Relaxed point defects in Au2ScAl (Fm-3m)

Each is one defect in a periodic cell, named by the atoms that it adds and removes. Nearby atoms may have rearranged, and its site needn't be the most stable one. Unless it was free, the lattice is the bulk crystal's, which may come from another functional.

One Al vacancy (Al11Au24Sc12), relaxed in r2SCAN:
47
Lattice="0 6.5494 -6.5494 0 -6.5494 -6.5494 -9.8241 0 9.8241" pbc="T T T"
Au -1.631 -1.629 -8.168
Au -1.644 1.629 -8.205
Al -3.286 -0.008 -6.55
Sc -3.237 3.275 -6.544
Au -1.637 -4.91 -4.912
Au -4.903 -1.629 -4.902
Au -1.637 -1.639 -4.912
Au -1.637 1.602 -4.912
Au -4.925 1.663 -4.94
Au -1.637 4.948 -4.912
Al -3.276 -3.275 -3.272
Sc -9.8 -0.001 -3.279
Al -6.549 0 -3.275
Sc -3.299 0.001 -3.27
Al -3.284 3.275 -3.278
Sc -0.037 3.275 -3.28
Sc -6.563 3.275 -3.25
Au -1.644 -1.629 -1.656
Au -4.913 1.649 -1.651
Au -4.913 4.9 -1.651
Au -4.918 -4.889 -1.597
Au -8.174 -1.663 -1.609
Au -4.918 -1.661 -1.597
Au -8.196 1.629 -1.648
Au -1.631 1.629 -1.619
Al -6.549 -3.275 0
Al -9.812 0.008 0.001
Sc -6.549 0.048 0
Al -3.286 0.008 -0.001
Sc -9.798 3.275 -0.003
Sc -3.301 3.275 0.003
Sc -6.549 6.502 0
Au -8.181 -4.889 1.597
Au -8.181 -1.661 1.597
Au -4.925 -1.663 1.609
Au -4.903 1.629 1.648
Au -8.186 1.649 1.651
Au -8.186 4.9 1.651
Sc -6.536 3.275 3.25
Al -9.823 -3.275 3.272
Sc -9.8 0.001 3.27
Al -6.549 0 3.275
Sc -3.299 -0.001 3.279
Al -9.815 3.275 3.278
Au -8.196 -1.629 4.902
Au -8.174 1.663 4.94
Al -9.812 -0.008 6.55
